Relaxed structures from a DFT study of these cases:
- MoO2Cl2 adsorbed on a full inhibitor layer of benzotriazole (bound by benzotriazole + NH2* → C6H4N3* + NH3; 3.4 per nm²) on amorphous Si3N4 with 4.3 NH2 and 4.3 NH per nm²
- the reaction [C6H4N3]* + MoO2Cl2 → Cl* + [C6H4N3]MoO2Cl at a full inhibitor layer of benzotriazole (bound by benzotriazole + NH2* → C6H4N3* + NH3; 3.4 per nm²) on amorphous Si3N4 with 4.3 NH2 and 4.3 NH per nm²
- the reaction N-H* + MoO2Cl2 → N-MoO2Cl* + HCl at a full inhibitor layer of benzotriazole (bound by benzotriazole + NH2* → C6H4N3* + NH3; 3.4 per nm²) on amorphous Si3N4 with 4.3 NH2 and 4.3 NH per nm²
- MoO2Cl2 adsorbed on a full inhibitor layer of benzotriazole (bound by benzotriazole + NH2* → C6H4N3* + NH3; 3.4 per nm²), less one molecule per cell, on amorphous Si3N4 with 4.3 NH2 and 4.3 NH per nm²
- the reaction [C6H4N3]* + MoO2Cl2 → Cl* + [C6H4N3]MoO2Cl at a full inhibitor layer of benzotriazole (bound by benzotriazole + NH2* → C6H4N3* + NH3; 3.4 per nm²), less one molecule per cell, on amorphous Si3N4 with 4.3 NH2 and 4.3 NH per nm²
- the reaction N-H* + MoO2Cl2 → N-MoO2Cl* + HCl at a full inhibitor layer of benzotriazole (bound by benzotriazole + NH2* → C6H4N3* + NH3; 3.4 per nm²), less one molecule per cell, on amorphous Si3N4 with 4.3 NH2 and 4.3 NH per nm²

They can include metastable forms and reference structures, such as a clean host or a free molecule. Learned potentials proposed many of the starting structures, and made any amorphous part.

A slab (C18ClH32N51Si31), relaxed in r2SCAN+rVV10 with the first 39 atoms held:
133
Lattice="10.7284 0 0 0.5929 10.8538 0 0 0 27.5" pbc="T T F"
H 2.188 4.547 6
H 5.754 2.33 6.18
H 10.494 4.261 6.169
H 3.997 7.335 6.398
H 6.981 8.052 6.417
H 3.483 2.948 6.589
H 6.258 10.457 6.727
H 5.228 4.859 6.786
Si 1.007 4.577 6.898
H 1.956 8.568 7.009
H 10.335 1.802 7.178
N 3.734 6.919 7.282
Si 5.192 1.868 7.478
N 3.711 2.662 7.536
N 8.811 6.255 7.483
H 2.967 10.382 7.474
N 5.474 0.144 7.553
H 8.732 0.884 7.605
H 11.187 8.916 7.608
N 0.959 6.191 7.706
Si 7.428 7.49 7.714
N 8.138 0.096 7.828
Si 4.791 5.75 7.882
Si 2.231 7.385 7.867
N 10.335 8.554 8.019
N 1.193 3.546 8.275
Si 10.277 6.88 8.401
N 3.258 10.443 8.433
Si 10.619 2.415 8.501
N 6.178 6.616 8.522
Si 6.697 0.455 8.707
N 6.376 2.136 8.839
Si 2.889 3.427 8.774
Si 9.291 9.658 8.783
Si 8.696 4.95 8.914
N 7.897 8.588 8.904
N 9.094 3.269 8.985
N 3.942 4.813 9.137
N 2.371 7.853 9.543
Si 2.263 0.805 9.608
N 0.543 1.149 9.57
Si 3.489 9.26 9.639
Si 7.492 3.035 9.83
N 9.789 5.97 9.79
N 7.271 4.74 9.883
N 3.08 2.28 10.006
N 4.985 8.647 10.049
Si 6.639 8.919 10.04
Si 6.41 6.191 10.205
N 7.118 10.531 10.338
N 9.661 10.524 10.315
Si 3.929 5.092 10.826
N 3.409 10.572 10.793
Si 10.543 0.262 10.911
Si 1.98 7.079 11.121
N 7.046 7.57 11.084
N 4.996 6.297 11.192
N 2.307 5.338 11.312
Si 10.035 5.757 11.446
N 7.754 2.473 11.456
Si 8.44 10.328 11.507
Si 3.661 2.473 11.63
N 0.982 9.676 11.621
N 4.651 3.817 11.672
Si 4.73 7.933 11.683
N 10.505 4.115 11.812
N 0.39 7.055 11.75
N 4.752 1.275 12.16
N 3.054 7.995 12.167
Si 4.378 10.724 12.215
N 10.502 1.352 12.295
Si 9.43 2.75 12.332
Si 1.421 4.219 12.324
Si 10.658 8.572 12.442
N 8.976 8.856 12.355
Si 6.453 1.717 12.471
N 8.71 5.998 12.528
Si 7.966 7.5 12.476
N 2.21 2.7 12.577
H 4.951 4.157 12.586
N 5.311 9.336 12.568
N 7.381 0.365 12.885
Si 2.154 9.359 12.868
Si 1.3 1.373 13.249
N 2.97 10.829 13.3
H 9.016 5.67 13.444
H 5.46 9.29 13.567
H 7.877 10.688 13.742
N 0.871 8.806 13.884
N 9.079 3.021 13.961
N 1.356 4.879 14.027
N 7.005 7.616 14.008
N 6.165 2.579 14.053
N 5.759 7.135 14.061
H 8.401 3.724 14.213
N 6.334 3.856 14.386
N 11.01 5.497 14.525
H 9.027 2.227 14.58
H 0.937 8.146 14.646
N 2.321 4.591 14.898
N 5.833 1.748 15.038
N 7.371 8.412 15.013
Cl 0.855 1.676 15.228
H 3.196 7.015 15.248
C 5.256 7.67 15.192
C 6.123 3.863 15.721
C 3.963 7.603 15.732
C 0.562 5.623 15.834
C 6.273 8.458 15.798
C 5.796 2.541 16.126
C 1.837 5.041 16.071
H 6.564 5.887 16.382
C 6.265 4.89 16.67
H 9.576 6.653 16.692
C 10.542 6.197 16.877
C 3.739 8.313 16.886
C 6.034 9.156 16.994
H 2.753 8.297 17.335
C 2.386 4.993 17.363
C 5.536 2.23 17.471
H 3.354 4.544 17.542
C 4.765 9.069 17.514
H 6.814 9.746 17.458
H 5.258 1.226 17.764
C 6.036 4.562 17.985
C 0.369 6.144 18.134
C 5.661 3.253 18.38
C 1.634 5.544 18.373
H 4.524 9.604 18.426
H 6.146 5.325 18.747
H 10.557 6.566 18.973
H 5.479 3.059 19.431
H 2.014 5.527 19.388

A slab (C18Cl2H34MoN52O2Si31), relaxed in r2SCAN+rVV10 with the first 39 atoms held:
140
Lattice="10.7284 0 0 0.5929 10.8538 0 0 0 27.5" pbc="T T F"
H 2.188 4.547 6
H 5.754 2.33 6.18
H 10.494 4.261 6.169
H 3.997 7.335 6.398
H 6.981 8.052 6.417
H 3.483 2.948 6.589
H 6.258 10.457 6.727
H 5.228 4.859 6.786
Si 1.007 4.577 6.898
H 1.956 8.568 7.009
H 10.335 1.802 7.178
N 3.734 6.919 7.282
Si 5.192 1.868 7.478
N 3.711 2.662 7.536
N 8.811 6.255 7.483
H 2.967 10.382 7.474
N 5.474 0.144 7.553
H 8.732 0.884 7.605
H 11.187 8.916 7.608
N 0.959 6.191 7.706
Si 7.428 7.49 7.714
N 8.138 0.096 7.828
Si 4.791 5.75 7.882
Si 2.231 7.385 7.867
N 10.335 8.554 8.019
N 1.193 3.546 8.275
Si 10.277 6.88 8.401
N 3.258 10.443 8.433
Si 10.619 2.415 8.501
N 6.178 6.616 8.522
Si 6.697 0.455 8.707
N 6.376 2.136 8.839
Si 2.889 3.427 8.774
Si 9.291 9.658 8.783
Si 8.696 4.95 8.914
N 7.897 8.588 8.904
N 9.094 3.269 8.985
N 3.942 4.813 9.137
N 2.371 7.853 9.543
Si 2.258 0.798 9.616
N 0.535 1.126 9.553
Si 3.481 9.262 9.637
Si 7.498 3.024 9.837
N 9.806 5.961 9.778
N 7.271 4.736 9.883
N 3.049 2.276 10.018
N 4.978 8.642 10.023
Si 6.638 8.924 10.033
Si 6.423 6.192 10.211
N 7.106 10.533 10.338
N 9.653 10.488 10.323
Si 3.92 5.1 10.828
N 3.418 10.566 10.816
Si 10.524 0.255 10.892
Si 1.959 7.086 11.108
N 7.041 7.589 11.079
N 5.013 6.286 11.232
N 2.291 5.353 11.278
N 7.796 2.445 11.441
Si 10.041 5.768 11.436
Si 8.417 10.35 11.521
Si 3.646 2.446 11.644
N 4.585 3.808 11.643
Si 4.708 7.934 11.633
N 11.101 7.086 11.741
N 0.989 9.715 11.681
N 10.525 4.133 11.805
N 3.043 7.993 12.143
N 4.754 1.274 12.205
N 10.469 1.378 12.234
Si 4.435 10.699 12.227
Si 9.408 2.793 12.274
Si 1.43 4.237 12.303
N 8.952 8.865 12.379
H 5.068 4.02 12.515
N 8.706 6.003 12.455
Si 7.957 7.495 12.479
Si 10.64 8.592 12.461
Si 6.464 1.787 12.572
N 2.162 2.684 12.608
N 5.311 9.262 12.59
N 7.379 0.388 12.902
Si 2.171 9.326 12.91
Si 1.234 1.325 13.161
H 8.569 5.353 13.223
N 3.008 10.845 13.339
H 5.619 9.192 13.557
H 7.825 10.678 13.732
N 6.203 2.912 13.805
N 9.01 3.272 13.857
N 1.436 5.021 13.949
N 0.862 8.787 13.907
H 6.912 3.572 14.091
N 7.187 7.387 14.124
H 9.693 3.888 14.302
H 5.406 2.837 14.421
H 8.732 2.534 14.487
N 2.574 5.319 14.562
N 0.322 5.173 14.673
N 7.033 6.181 14.679
H 0.951 8.114 14.655
N 0.538 1.013 14.876
N 7.056 8.429 14.948
O 5.032 0.117 15.024
N 9.973 0.91 15.099
Cl 3.559 8.766 15.543
Cl 3.317 2.509 15.601
Mo 3.521 0.185 15.803
N 1.288 0.444 15.844
C 2.185 5.677 15.804
C 0.768 5.598 15.869
C 6.784 6.451 15.97
C 6.786 7.864 16.14
C 9.852 0.266 16.271
H 7.71 0.088 16.583
C 1.013 10.82 16.753
H 6.587 4.504 16.919
C 2.939 6.03 16.935
H 4.018 6.073 16.898
C 10.792 5.911 17.045
C 9.292 10.728 16.971
C 6.58 5.579 17.054
H 9.71 5.864 17.084
C 6.53 8.438 17.397
O 3.818 0.101 17.461
H 6.476 9.51 17.526
C 1.211 10.128 17.956
C 0.822 6.262 18.136
C 2.24 6.313 18.083
C 9.497 10.054 18.149
C 6.364 6.161 18.279
H 2.203 9.894 18.319
C 6.325 7.572 18.444
C 10.8 9.763 18.631
H 8.648 9.719 18.73
H 2.784 6.587 18.979
H 6.199 5.532 19.146
H 11.057 6.5 19.07
H 6.125 7.973 19.43
H 10.893 9.223 19.565

A slab (C18Cl2H34MoN52O2Si31), relaxed in r2SCAN+rVV10 with the first 39 atoms held:
140
Lattice="10.7284 0 0 0.5929 10.8538 0 0 0 27.5" pbc="T T F"
H 2.188 4.547 6
H 5.754 2.33 6.18
H 10.494 4.261 6.169
H 3.997 7.335 6.398
H 6.981 8.052 6.417
H 3.483 2.948 6.589
H 6.258 10.457 6.727
H 5.228 4.859 6.786
Si 1.007 4.577 6.898
H 1.956 8.568 7.009
H 10.335 1.802 7.178
N 3.734 6.919 7.282
Si 5.192 1.868 7.478
N 3.711 2.662 7.536
N 8.811 6.255 7.483
H 2.967 10.382 7.474
N 5.474 0.144 7.553
H 8.732 0.884 7.605
H 11.187 8.916 7.608
N 0.959 6.191 7.706
Si 7.428 7.49 7.714
N 8.138 0.096 7.828
Si 4.791 5.75 7.882
Si 2.231 7.385 7.867
N 10.335 8.554 8.019
N 1.193 3.546 8.275
Si 10.277 6.88 8.401
N 3.258 10.443 8.433
Si 10.619 2.415 8.501
N 6.178 6.616 8.522
Si 6.697 0.455 8.707
N 6.376 2.136 8.839
Si 2.889 3.427 8.774
Si 9.291 9.658 8.783
Si 8.696 4.95 8.914
N 7.897 8.588 8.904
N 9.094 3.269 8.985
N 3.942 4.813 9.137
N 2.371 7.853 9.543
Si 2.27 0.798 9.617
N 0.547 1.146 9.569
Si 3.485 9.264 9.638
Si 7.498 3.028 9.838
N 9.802 5.956 9.784
N 7.268 4.738 9.884
N 3.089 2.271 9.998
N 4.98 8.632 10.016
Si 6.636 8.922 10.04
Si 6.417 6.196 10.216
N 7.104 10.534 10.343
N 9.645 10.529 10.314
Si 3.911 5.111 10.814
N 3.439 10.571 10.806
Si 10.531 0.256 10.899
Si 1.948 7.085 11.106
N 7.043 7.585 11.088
N 5.001 6.297 11.237
N 2.28 5.345 11.251
Si 10.022 5.751 11.446
N 7.776 2.455 11.459
Si 8.425 10.346 11.514
Si 3.656 2.457 11.621
Si 4.686 7.952 11.637
N 0.966 9.669 11.603
N 4.616 3.828 11.666
N 10.499 4.112 11.835
N 11.092 7.058 11.752
N 3.025 8.003 12.138
N 4.745 1.279 12.203
N 10.49 1.347 12.28
Si 9.42 2.751 12.319
Si 1.427 4.228 12.286
Si 4.387 10.704 12.272
Si 10.634 8.579 12.443
N 8.951 8.866 12.359
Si 6.445 1.739 12.531
N 8.677 5.985 12.469
Si 7.953 7.497 12.492
N 2.205 2.705 12.557
H 4.764 4.214 12.592
N 5.279 9.275 12.6
N 7.388 0.382 12.907
Si 2.131 9.36 12.859
Si 1.288 1.379 13.195
N 2.934 10.834 13.3
H 8.709 5.501 13.361
H 5.644 9.192 13.558
H 7.875 10.68 13.748
N 1.465 5.046 13.894
N 0.85 8.819 13.873
N 6.3 2.743 13.992
N 9.021 3.1 13.955
H 5.628 3.498 13.952
H 7.242 3.177 14.144
N 7.261 7.434 14.18
N 2.626 5.51 14.334
H 9.611 3.822 14.374
H 9.046 2.283 14.567
N 0.405 5.249 14.677
H 0.906 8.229 14.69
N 6.754 8.481 14.836
N 0.916 1.778 14.895
N 7.529 6.362 14.937
O 4.956 0.547 15.083
C 2.316 6.078 15.516
N 10.625 1.235 15.564
N 1.774 2.516 15.605
C 0.919 5.912 15.734
O 7.406 1.349 16.042
Mo 5.766 1.749 15.959
C 6.66 8.063 16.111
C 7.164 6.736 16.174
Cl 4.964 3.937 16.254
H 4.181 6.907 16.266
C 3.118 6.779 16.431
C 10.813 1.674 16.823
C 1.26 2.478 16.847
C 11.023 6.44 16.877
H 9.959 6.319 17.045
H 5.746 9.707 17.204
C 6.164 8.712 17.254
H 7.615 5.028 17.443
C 7.229 6.038 17.395
C 2.488 7.294 17.538
C 1.096 7.126 17.758
H 9.148 0.865 17.96
C 10.045 1.47 17.984
C 1.693 3.104 18.03
H 2.585 3.718 18.042
Cl 5.086 1.326 18.128
H 3.068 7.851 18.265
C 6.23 8.012 18.433
C 6.764 6.696 18.505
H 0.656 7.56 18.648
C 10.486 2.089 19.128
C 0.928 2.895 19.15
H 5.866 8.475 19.342
H 6.788 6.198 19.466
H 9.925 1.966 20.047
H 1.218 3.359 20.086

A slab (C18H34N52Si31), relaxed in r2SCAN+rVV10 with the first 39 atoms held:
135
Lattice="10.7284 0 0 0.5929 10.8538 0 0 0 27.5" pbc="T T F"
H 2.188 4.547 6
H 5.754 2.33 6.18
H 10.494 4.261 6.169
H 3.997 7.335 6.398
H 6.981 8.052 6.417
H 3.483 2.948 6.589
H 6.258 10.457 6.727
H 5.228 4.859 6.786
Si 1.007 4.577 6.898
H 1.956 8.568 7.009
H 10.335 1.802 7.178
N 3.734 6.919 7.282
Si 5.192 1.868 7.478
N 3.711 2.662 7.536
N 8.811 6.255 7.483
H 2.967 10.382 7.474
N 5.474 0.144 7.553
H 8.732 0.884 7.605
H 11.187 8.916 7.608
N 0.959 6.191 7.706
Si 7.428 7.49 7.714
N 8.138 0.096 7.828
Si 4.791 5.75 7.882
Si 2.231 7.385 7.867
N 10.335 8.554 8.019
N 1.193 3.546 8.275
Si 10.277 6.88 8.401
N 3.258 10.443 8.433
Si 10.619 2.415 8.501
N 6.178 6.616 8.522
Si 6.697 0.455 8.707
N 6.376 2.136 8.839
Si 2.889 3.427 8.774
Si 9.291 9.658 8.783
Si 8.696 4.95 8.914
N 7.897 8.588 8.904
N 9.094 3.269 8.985
N 3.942 4.813 9.137
N 2.371 7.853 9.543
Si 2.263 0.797 9.615
N 0.541 1.141 9.566
Si 3.482 9.262 9.636
Si 7.499 3.024 9.846
N 9.805 5.956 9.785
N 7.272 4.737 9.888
N 3.079 2.265 9.999
N 4.978 8.636 10.023
Si 6.635 8.923 10.033
Si 6.42 6.193 10.212
N 7.099 10.533 10.341
N 9.643 10.524 10.316
Si 3.928 5.098 10.824
N 3.426 10.566 10.807
Si 10.527 0.258 10.899
Si 1.955 7.081 11.106
N 7.042 7.588 11.08
N 5.011 6.292 11.241
N 2.296 5.346 11.266
Si 10.032 5.749 11.447
N 7.796 2.446 11.459
Si 8.417 10.357 11.512
Si 3.678 2.447 11.617
N 4.641 3.799 11.603
Si 4.69 7.942 11.635
N 0.965 9.674 11.609
N 10.517 4.114 11.835
N 11.098 7.059 11.751
N 3.028 8.001 12.139
N 4.745 1.263 12.24
N 10.497 1.351 12.28
Si 9.419 2.758 12.311
Si 1.443 4.227 12.29
Si 4.384 10.703 12.257
Si 10.634 8.579 12.44
N 8.95 8.867 12.362
H 5.085 4.039 12.485
N 8.698 6.002 12.48
Si 7.957 7.501 12.476
Si 6.46 1.777 12.581
N 2.219 2.706 12.563
N 5.275 9.27 12.605
N 7.39 0.385 12.908
Si 2.131 9.358 12.856
Si 1.292 1.381 13.182
H 8.584 5.377 13.27
N 2.94 10.83 13.311
H 5.635 9.197 13.554
H 7.877 10.667 13.737
N 6.186 2.853 13.863
N 9.012 3.183 13.915
N 1.461 5.045 13.916
N 0.852 8.812 13.875
N 7.185 7.456 14.134
H 6.895 3.491 14.193
H 5.318 2.857 14.374
H 9.692 3.797 14.364
N 2.589 5.547 14.395
H 8.787 2.413 14.533
N 0.374 5.2 14.672
H 0.921 8.192 14.668
N 7.049 6.284 14.754
N 0.914 1.782 14.897
N 6.947 8.539 14.883
N 10.616 1.262 15.568
N 1.766 2.535 15.597
C 2.22 6.094 15.572
C 0.826 5.872 15.748
C 6.696 6.617 16.008
C 6.623 8.034 16.088
H 4.016 7.016 16.375
C 2.96 6.826 16.514
C 10.794 1.729 16.818
C 1.241 2.531 16.834
C 10.871 6.358 16.876
H 9.809 6.184 17.008
H 6.494 4.726 17.058
C 6.435 5.805 17.125
C 6.264 8.675 17.287
H 6.194 9.754 17.348
C 2.275 7.302 17.608
C 0.886 7.069 17.788
H 9.126 0.941 17.967
C 10.018 1.555 17.978
C 1.659 3.189 18.003
H 2.538 3.824 18.004
C 6.1 6.449 18.291
H 2.805 7.885 18.352
C 6.012 7.865 18.368
H 11.131 7.474 18.668
C 10.447 2.201 19.112
C 0.886 3.01 19.124
H 5.887 5.868 19.18
H 5.734 8.313 19.314
H 9.879 2.101 20.03
H 1.163 3.506 20.047

A slab (C18Cl2H34MoN52O2Si31), relaxed in r2SCAN+rVV10 with the first 39 atoms held:
140
Lattice="10.7284 0 0 0.5929 10.8538 0 0 0 27.5" pbc="T T F"
H 2.188 4.547 6
H 5.754 2.33 6.18
H 10.494 4.261 6.169
H 3.997 7.335 6.398
H 6.981 8.052 6.417
H 3.483 2.948 6.589
H 6.258 10.457 6.727
H 5.228 4.859 6.786
Si 1.007 4.577 6.898
H 1.956 8.568 7.009
H 10.335 1.802 7.178
N 3.734 6.919 7.282
Si 5.192 1.868 7.478
N 3.711 2.662 7.536
N 8.811 6.255 7.483
H 2.967 10.382 7.474
N 5.474 0.144 7.553
H 8.732 0.884 7.605
H 11.187 8.916 7.608
N 0.959 6.191 7.706
Si 7.428 7.49 7.714
N 8.138 0.096 7.828
Si 4.791 5.75 7.882
Si 2.231 7.385 7.867
N 10.335 8.554 8.019
N 1.193 3.546 8.275
Si 10.277 6.88 8.401
N 3.258 10.443 8.433
Si 10.619 2.415 8.501
N 6.178 6.616 8.522
Si 6.697 0.455 8.707
N 6.376 2.136 8.839
Si 2.889 3.427 8.774
Si 9.291 9.658 8.783
Si 8.696 4.95 8.914
N 7.897 8.588 8.904
N 9.094 3.269 8.985
N 3.942 4.813 9.137
N 2.371 7.853 9.543
Si 2.278 0.801 9.616
N 0.558 1.151 9.561
Si 3.49 9.262 9.638
Si 7.494 3.03 9.837
N 9.791 5.965 9.789
N 7.274 4.742 9.891
N 3.081 2.278 10.011
N 4.988 8.642 10.03
Si 6.642 8.923 10.047
Si 6.417 6.198 10.216
N 7.11 10.537 10.333
N 9.657 10.56 10.29
Si 3.928 5.09 10.825
N 3.441 10.568 10.803
Si 10.544 0.267 10.885
Si 1.965 7.076 11.108
N 7.044 7.586 11.116
N 4.993 6.303 11.197
N 2.298 5.339 11.289
Si 10.015 5.76 11.448
N 7.773 2.454 11.453
Si 8.441 10.373 11.483
Si 3.664 2.465 11.635
N 4.653 3.806 11.646
Si 4.694 7.942 11.647
N 0.985 9.678 11.578
N 11.104 7.055 11.744
N 10.482 4.116 11.833
N 3.031 8.004 12.138
N 4.74 1.268 12.211
N 10.497 1.355 12.269
Si 9.407 2.746 12.303
Si 1.409 4.241 12.309
N 8.989 8.893 12.287
Si 4.384 10.703 12.264
Si 10.656 8.591 12.406
Si 6.439 1.742 12.531
N 8.693 6.018 12.518
Si 7.998 7.546 12.498
N 2.209 2.73 12.591
H 4.954 4.117 12.57
N 5.274 9.273 12.615
Si 2.137 9.367 12.845
N 7.387 0.374 12.882
Si 1.287 1.387 13.194
N 2.932 10.842 13.294
H 8.865 5.611 13.434
H 5.635 9.207 13.568
H 7.858 10.647 13.706
N 8.984 3.06 13.947
N 1.298 5.078 13.922
N 0.849 8.826 13.852
N 6.301 2.726 13.964
H 7.273 3.145 14.088
Cl 5.083 5.702 14.331
N 7.517 7.685 14.27
H 9.571 3.78 14.378
N 2.386 5.631 14.414
H 9.037 2.223 14.53
H 6.375 5.651 14.533
N 10.934 5.153 14.691
H 0.913 8.216 14.653
N 7.045 8.785 14.845
N 0.866 1.757 14.896
N 7.733 6.657 15.102
O 4.645 0.765 15.334
N 10.592 1.133 15.521
Mo 5.686 2.062 15.645
N 1.625 2.562 15.641
C 2.012 6.111 15.615
C 0.635 5.807 15.791
C 6.907 8.457 16.147
C 7.335 7.115 16.306
O 7.056 1.448 16.436
H 3.784 7.059 16.449
C 2.736 6.825 16.588
C 10.69 1.578 16.787
C 1.062 2.478 16.861
Cl 4.793 3.618 17.047
C 10.685 6.188 16.959
H 9.646 5.938 17.11
H 6.069 10.214 17.103
C 6.4 9.194 17.231
C 7.228 6.452 17.54
H 7.499 5.41 17.649
C 2.046 7.206 17.713
H 9.045 0.634 17.843
C 9.891 1.305 17.912
C 0.675 6.887 17.898
C 1.376 3.143 18.06
H 2.194 3.85 18.11
C 6.322 8.538 18.435
H 2.558 7.766 18.486
C 6.721 7.184 18.586
H 10.914 7.205 18.81
C 10.223 1.956 19.074
C 0.583 2.866 19.146
H 5.93 9.061 19.298
H 6.606 6.713 19.555
H 9.633 1.785 19.967
H 0.782 3.362 20.089

A slab (C18ClH33MoN52O2Si31), relaxed in r2SCAN+rVV10 with the first 39 atoms held:
138
Lattice="10.7284 0 0 0.5929 10.8538 0 0 0 27.5" pbc="T T F"
H 2.188 4.547 6
H 5.754 2.33 6.18
H 10.494 4.261 6.169
H 3.997 7.335 6.398
H 6.981 8.052 6.417
H 3.483 2.948 6.589
H 6.258 10.457 6.727
H 5.228 4.859 6.786
Si 1.007 4.577 6.898
H 1.956 8.568 7.009
H 10.335 1.802 7.178
N 3.734 6.919 7.282
Si 5.192 1.868 7.478
N 3.711 2.662 7.536
N 8.811 6.255 7.483
H 2.967 10.382 7.474
N 5.474 0.144 7.553
H 8.732 0.884 7.605
H 11.187 8.916 7.608
N 0.959 6.191 7.706
Si 7.428 7.49 7.714
N 8.138 0.096 7.828
Si 4.791 5.75 7.882
Si 2.231 7.385 7.867
N 10.335 8.554 8.019
N 1.193 3.546 8.275
Si 10.277 6.88 8.401
N 3.258 10.443 8.433
Si 10.619 2.415 8.501
N 6.178 6.616 8.522
Si 6.697 0.455 8.707
N 6.376 2.136 8.839
Si 2.889 3.427 8.774
Si 9.291 9.658 8.783
Si 8.696 4.95 8.914
N 7.897 8.588 8.904
N 9.094 3.269 8.985
N 3.942 4.813 9.137
N 2.371 7.853 9.543
Si 2.268 0.799 9.616
N 0.546 1.142 9.561
Si 3.483 9.262 9.637
Si 7.499 3.028 9.834
N 9.8 5.957 9.786
N 7.27 4.738 9.885
N 3.076 2.274 10.009
N 4.978 8.633 10.02
Si 6.634 8.923 10.035
Si 6.418 6.195 10.215
N 7.101 10.534 10.337
N 9.644 10.534 10.308
Si 3.926 5.098 10.826
N 3.432 10.568 10.804
Si 10.531 0.257 10.89
Si 1.955 7.08 11.106
N 7.041 7.588 11.085
N 5.007 6.293 11.24
N 2.293 5.341 11.264
N 7.787 2.448 11.448
Si 10.025 5.753 11.448
Si 8.423 10.353 11.504
Si 3.66 2.456 11.632
N 4.638 3.807 11.645
Si 4.689 7.946 11.638
N 0.969 9.671 11.592
N 11.097 7.058 11.747
N 10.507 4.116 11.838
N 3.027 8.004 12.137
N 4.74 1.268 12.219
N 10.493 1.352 12.265
Si 9.423 2.753 12.305
Si 1.434 4.236 12.303
N 8.955 8.871 12.342
Si 4.38 10.702 12.263
Si 10.636 8.582 12.43
Si 6.445 1.754 12.518
N 8.681 5.996 12.476
Si 7.957 7.507 12.483
N 2.213 2.714 12.592
H 4.963 4.093 12.565
N 5.274 9.275 12.603
N 7.376 0.381 12.898
Si 2.129 9.362 12.853
Si 1.28 1.379 13.193
N 2.932 10.836 13.301
H 8.693 5.486 13.353
H 5.652 9.212 13.55
H 7.815 10.647 13.712
N 6.288 2.831 13.884
N 9.015 3.135 13.934
N 1.436 5.079 13.905
N 0.846 8.825 13.862
H 7.204 3.335 13.99
N 7.256 7.505 14.165
H 9.637 3.824 14.362
N 2.575 5.572 14.366
H 8.94 2.335 14.557
N 0.35 5.289 14.651
H 0.894 8.252 14.69
N 6.933 8.623 14.825
N 0.815 1.733 14.885
N 7.314 6.395 14.909
O 4.882 0.798 15.432
N 10.57 1.05 15.493
C 2.221 6.17 15.52
Mo 5.681 2.28 15.612
N 1.495 2.6 15.634
C 0.822 5.987 15.704
C 6.998 6.817 16.146
C 6.745 8.216 16.093
H 4.049 7.061 16.294
C 2.984 6.917 16.434
O 7.074 2.05 16.551
Cl 4.428 3.854 16.646
C 10.608 1.517 16.755
C 0.91 2.495 16.841
C 10.881 6.54 16.809
H 9.816 6.402 16.951
C 6.375 8.94 17.24
H 6.164 10 17.183
H 7.141 5.049 17.408
C 6.927 6.109 17.36
C 2.311 7.462 17.501
C 0.915 7.275 17.687
H 9.016 0.465 17.792
C 9.81 1.197 17.868
C 1.152 3.193 18.039
H 1.919 3.954 18.1
H 2.855 8.06 18.222
C 6.293 8.225 18.41
C 6.572 6.833 18.472
H 0.441 7.735 18.546
C 10.069 1.881 19.029
C 0.359 2.869 19.112
H 6.013 8.736 19.324
H 6.499 6.331 19.429
H 9.474 1.677 19.911
H 0.504 3.383 20.054
